Relaxed structures: Fm-3m Al(100) on Im-3m W(100)

5 cells of Al(100) on 4 of W(100), with [031] along [001]; the film is strained by +0.4% and +0.4% in the plane and −0.4% along its normal. The learned potential PET-MAD placed the film on the substrate, for up to three pairs of terminations. DFT then relaxed up to 6 Å on each side of the interface, with the rest of the substrate held and the rest of the film rigid, and the same atoms of each slab alone.

The strained slab of Fm-3m Al(100) alone (Al30), relaxed in r2SCAN+rVV10:
30
Lattice="6.3177 0 0 0 6.3177 0 0 0 24" pbc="T T F"
Al 6.307 0.009 7.078
Al 2.516 1.273 7.078
Al 5.043 2.536 7.078
Al 1.253 3.8 7.078
Al 3.78 5.063 7.078
Al 4.412 0.641 9.078
Al 0.621 1.905 9.078
Al 3.148 3.168 9.078
Al 5.675 4.432 9.078
Al 1.885 5.695 9.078
Al 6.307 0.01 11.048
Al 2.516 1.273 11.048
Al 5.043 2.537 11.048
Al 1.253 3.8 11.048
Al 3.78 5.064 11.048
Al 4.412 0.642 13.006
Al 0.621 1.905 13.006
Al 3.148 3.169 13.006
Al 5.675 4.432 13.006
Al 1.885 5.696 13.006
Al 6.304 0.008 15.012
Al 2.514 1.272 15.012
Al 5.041 2.535 15.012
Al 1.25 3.799 15.012
Al 3.777 5.062 15.012
Al 4.41 0.639 17.034
Al 0.619 1.903 17.034
Al 3.146 3.166 17.034
Al 5.673 4.43 17.034
Al 1.882 5.693 17.034
